Relaxed crystal structures

Pb3O2(SO4) (P21/m), relaxed in r2SCAN+rVV10:
{"group": "P2_1/m", "cell": {"a": 7.12, "b": 5.747, "c": 7.995, "beta": 101.54}, "sites": [["Pb", "2e", 0.0829, 0.25, 0.373], ["Pb", "2e", 0.225, 0.25, 0.8473], ["Pb", "2e", 0.6035, 0.25, 0.4166], ["S", "2e", 0.6993, 0.25, 0.859], ["O", "2e", 0.8216, 0.25, 0.726], ["O", "2e", 0.8241, 0.25, 0.0294], ["O", "4f", 0.1762, 0.0011, 0.6198], ["O", "4f", 0.4268, 0.5412, 0.1653]]}

Pb3Nb4O13 (R3m), relaxed in r2SCAN+rVV10:
{"group": "R3m", "cell": {"a": 7.464, "c": 18.386}, "sites": [["Pb", "9b", 0.1638, -0.1638, 0.337], ["Nb", "3a", 0, 0, 0.0105], ["Nb", "9b", -0.1658, 0.1658, 0.1778], ["O", "9b", -0.1241, 0.1241, 0.0789], ["O", "9b", 0.1229, -0.1229, 0.2079], ["O", "9b", 0.1287, -0.1287, -0.0424], ["O", "9b", -0.1217, 0.1217, -0.168], ["O", "3a", 0, 0, 0.366]]}

PbRuO3 (Fd-3m), relaxed in r2SCAN+rVV10:
{"group": "Fd-3m", "origin": 2, "cell": {"a": 10.244}, "sites": [["Pb", "16d", 0.5, 0.5, 0.5], ["Ru", "16c", 0, 0, 0], ["O", "48f", 0.3212, 0.125, 0.125]]}

PbRuO3 (Fd-3m), no spin, relaxed in r2SCAN+rVV10:
{"group": "Fd-3m", "origin": 2, "cell": {"a": 10.19}, "sites": [["Pb", "16c", 0, 0, 0], ["Ru", "16d", 0.5, 0.5, 0.5], ["O", "48f", 0.4281, 0.125, 0.125]]}
